Relaxed structures from a DFT study of gaseous SiHI2; name: diiodosilyl radical

They can include metastable forms and fragments. An ion may have rearranged or come apart. Learned potentials proposed many of the starting structures.

The cation of SiHI2 (1 H, 2 I and 1 Si atoms, charge +1, singlet), relaxed in ωB97X-D3(BJ):
4
pbc="F F F"
Si 0.034 -0.174 0.048
H 0.31 -1.566 0.428
I 1.217 1.507 1.087
I -1.561 0.233 -1.563

The anion of SiHI2 (1 H, 2 I and 1 Si atoms, charge -1, singlet), relaxed in ωB97X-D3(BJ):
4
pbc="F F F"
Si -0.012 0.163 0.889
H 1.242 0.709 0.223
I -1.535 1.275 -0.881
I 0.306 -2.147 -0.231
